Relaxed surfaces of CsRh3O6 (C2/m)

Miller indices refer to the conventional cell with roughly a = 5.3 Å, b = 9.2 Å, c = 7.2 Å, beta = 104.2°. A slab's termination, or an adsorbate's site, needn't be the most stable one. Unless it was free, the lattice is the bulk crystal's, which may come from another functional.

A (001) slab (4 Cs, 24 O and 12 Rh atoms), relaxed in r2SCAN:
40
Lattice="5.3021 0 0 -0.0012 9.1842 0 0 0 30.2698" pbc="T T F"
Cs 0.011 0.006 8.499
O 4.425 1.517 10.706
O 1.764 3.042 10.712
O 4.407 4.584 10.705
O 1.762 6.125 10.722
O 4.423 7.655 10.695
O 1.785 9.177 10.701
Rh 3.532 3.059 11.645
Rh 0.873 4.581 11.631
Rh 3.535 6.114 11.643
Rh 0.894 1.53 11.683
Rh 0.889 7.641 11.68
Rh 3.54 9.175 11.693
O 2.66 1.533 12.632
O 5.299 3.063 12.619
O 2.647 4.586 12.597
O 5.298 6.105 12.616
O 2.657 7.637 12.631
O 0.007 9.175 12.632
Cs 4.431 1.54 15.144
Cs 1.775 6.077 15.126
O 3.546 6.085 17.637
O 0.895 7.626 17.637
O 3.547 9.165 17.639
O 0.908 1.513 17.654
O 3.559 3.031 17.673
O 0.907 4.554 17.65
Rh 2.671 1.504 18.627
Rh 0.03 3.036 18.639
Rh 2.674 4.559 18.624
Rh 0.009 6.088 18.587
Rh 2.664 7.626 18.576
Rh 0.013 9.16 18.589
O 4.444 1.493 19.548
O 1.799 3.033 19.565
O 4.442 4.575 19.558
O 1.78 6.101 19.563
O 4.42 7.624 19.569
O 1.781 9.147 19.574
Cs 0.893 7.612 21.771

A (001) slab (2 Cs, 12 O and 6 Rh atoms, net moment 1.3 μB), relaxed in r2SCAN with the first 7 atoms held:
20
Lattice="5.3021 0 0 -2.6504 4.5921 0 0 0 27.7586" pbc="T T F"
Rh 3.535 0.012 11.662
Rh 0.889 1.54 11.662
Rh -1.757 3.068 11.662
O 0.005 0.008 12.611
O 2.656 1.541 12.624
O 0.007 3.07 12.624
Cs 1.778 3.079 15.135
Cs 2.649 4.588 8.589
O 1.784 0.009 10.659
O -0.884 1.55 10.659
O 1.767 3.061 10.668
O 3.55 0.027 17.638
O 0.899 1.557 17.642
O -1.751 3.088 17.638
Rh 0.016 0.028 18.619
Rh 2.669 1.555 18.62
Rh 0.013 3.088 18.62
O 1.782 0.027 19.525
O -0.867 1.557 19.525
O 1.783 3.087 19.512

A (001) slab with O added as an adsorbate (4 Cs, 25 O and 12 Rh atoms), relaxed in RPBE with the first 33 atoms held:
41
Lattice="5.3977 0 0 -0.0054 9.3522 0 0 0 30.8132" pbc="T T F"
Cs 0.008 9.345 7.323
O 4.516 1.535 9.58
O 1.806 3.092 9.598
O 4.498 4.66 9.584
O 1.803 6.226 9.607
O 4.511 7.785 9.57
O 1.819 9.336 9.574
Rh 3.608 3.107 10.529
Rh 0.899 4.656 10.52
Rh 3.609 6.216 10.528
Rh 0.92 1.549 10.565
Rh 0.912 7.772 10.563
Rh 3.609 9.334 10.572
O 2.719 1.549 11.519
O 0.007 3.106 11.515
O 2.707 4.662 11.491
O 0.006 6.21 11.512
O 2.712 7.768 11.518
O 0.01 9.336 11.52
Cs 1.811 6.187 14.147
Cs 4.51 1.558 14.166
O 0.917 1.534 16.801
O 3.614 3.083 16.822
O 0.917 4.639 16.799
O 3.602 6.195 16.794
O 0.908 7.761 16.793
O 3.604 9.328 16.795
Rh 0.003 6.196 17.748
Rh 2.707 7.763 17.741
Rh 0.006 9.324 17.75
Rh 2.712 1.529 17.786
Rh 0.025 3.088 17.793
Rh 2.713 4.638 17.784
O 4.494 1.493 18.676
O 4.491 4.677 18.681
O 1.813 6.211 18.736
O 4.5 7.76 18.74
O 1.812 9.31 18.744
O 2.334 3.084 19.128
O 1.019 3.085 19.57
Cs 0.89 7.75 21.012

A (001) slab with O added as an adsorbate (4 Cs, 25 O and 12 Rh atoms), relaxed in RPBE with the first 33 atoms held:
41
Lattice="5.3977 0 0 -0.0054 9.3522 0 0 0 30.8132" pbc="T T F"
Cs 0.008 9.345 7.323
O 4.516 1.535 9.58
O 1.806 3.092 9.598
O 4.498 4.66 9.584
O 1.803 6.226 9.607
O 4.511 7.785 9.57
O 1.819 9.336 9.574
Rh 3.608 3.107 10.529
Rh 0.899 4.656 10.52
Rh 3.609 6.216 10.528
Rh 0.92 1.549 10.565
Rh 0.912 7.772 10.563
Rh 3.609 9.334 10.572
O 2.719 1.549 11.519
O 0.007 3.106 11.515
O 2.707 4.662 11.491
O 0.006 6.21 11.512
O 2.712 7.768 11.518
O 0.01 9.336 11.52
Cs 1.811 6.187 14.147
Cs 4.51 1.558 14.166
O 0.917 1.534 16.801
O 3.614 3.083 16.822
O 0.917 4.639 16.799
O 3.602 6.195 16.794
O 0.908 7.761 16.793
O 3.604 9.328 16.795
Rh 0.003 6.196 17.748
Rh 2.707 7.763 17.741
Rh 0.006 9.324 17.75
Rh 2.712 1.529 17.786
Rh 0.025 3.088 17.793
Rh 2.713 4.638 17.784
O 4.523 1.522 18.685
O 1.824 3.085 18.731
O 4.52 4.649 18.693
O 1.801 6.209 18.705
O 1.8 9.312 18.716
O 4.496 7.761 18.815
O 4.492 7.759 20.224
Cs 1.795 7.756 21.355

A (001) slab with Cl added as an adsorbate (1 Cl, 4 Cs, 24 O and 12 Rh atoms), relaxed in RPBE with the first 33 atoms held:
41
Lattice="5.3977 0 0 -0.0054 9.3522 0 0 0 30.8132" pbc="T T F"
Cs 0.008 9.345 7.323
O 4.516 1.535 9.58
O 1.806 3.092 9.598
O 4.498 4.66 9.584
O 1.803 6.226 9.607
O 4.511 7.785 9.57
O 1.819 9.336 9.574
Rh 3.608 3.107 10.529
Rh 0.899 4.656 10.52
Rh 3.609 6.216 10.528
Rh 0.92 1.549 10.565
Rh 0.912 7.772 10.563
Rh 3.609 9.334 10.572
O 2.719 1.549 11.519
O 0.007 3.106 11.515
O 2.707 4.662 11.491
O 0.006 6.21 11.512
O 2.712 7.768 11.518
O 0.01 9.336 11.52
Cs 1.811 6.187 14.147
Cs 4.51 1.558 14.166
O 0.917 1.534 16.801
O 3.614 3.083 16.822
O 0.917 4.639 16.799
O 3.602 6.195 16.794
O 0.908 7.761 16.793
O 3.604 9.328 16.795
Rh 0.003 6.196 17.748
Rh 2.707 7.763 17.741
Rh 0.006 9.324 17.75
Rh 2.712 1.529 17.786
Rh 0.025 3.088 17.793
Rh 2.713 4.638 17.784
O 4.517 1.52 18.685
O 1.821 3.085 18.712
O 4.514 4.65 18.695
O 1.804 6.212 18.687
O 4.505 7.761 18.681
O 1.803 9.309 18.698
Cs 0.97 7.752 21.89
Cl 3.669 7.744 23.679

A (001) slab (4 Cs, 24 O and 12 Rh atoms), relaxed in RPBE with the first 33 atoms held:
40
Lattice="5.3977 0 0 -0.0054 9.3522 0 0 0 30.8132" pbc="T T F"
Cs 0.008 9.345 7.323
O 4.516 1.535 9.58
O 1.806 3.092 9.598
O 4.498 4.66 9.584
O 1.803 6.226 9.607
O 4.511 7.785 9.57
O 1.819 9.336 9.574
Rh 3.608 3.107 10.529
Rh 0.899 4.656 10.52
Rh 3.609 6.216 10.528
Rh 0.92 1.549 10.565
Rh 0.912 7.772 10.563
Rh 3.609 9.334 10.572
O 2.719 1.549 11.519
O 0.007 3.106 11.515
O 2.707 4.662 11.491
O 0.006 6.21 11.512
O 2.712 7.768 11.518
O 0.01 9.336 11.52
Cs 1.811 6.187 14.147
Cs 4.51 1.558 14.166
O 0.917 1.534 16.801
O 3.614 3.083 16.822
O 0.917 4.639 16.799
O 3.602 6.195 16.794
O 0.908 7.761 16.793
O 3.604 9.328 16.795
Rh 0.003 6.196 17.748
Rh 2.707 7.763 17.741
Rh 0.006 9.324 17.75
Rh 2.712 1.529 17.786
Rh 0.025 3.088 17.793
Rh 2.713 4.638 17.784
O 4.518 1.519 18.706
O 1.823 3.085 18.73
O 4.515 4.652 18.715
O 1.806 6.209 18.733
O 4.497 7.761 18.738
O 1.805 9.311 18.744
Cs 0.898 7.752 20.99
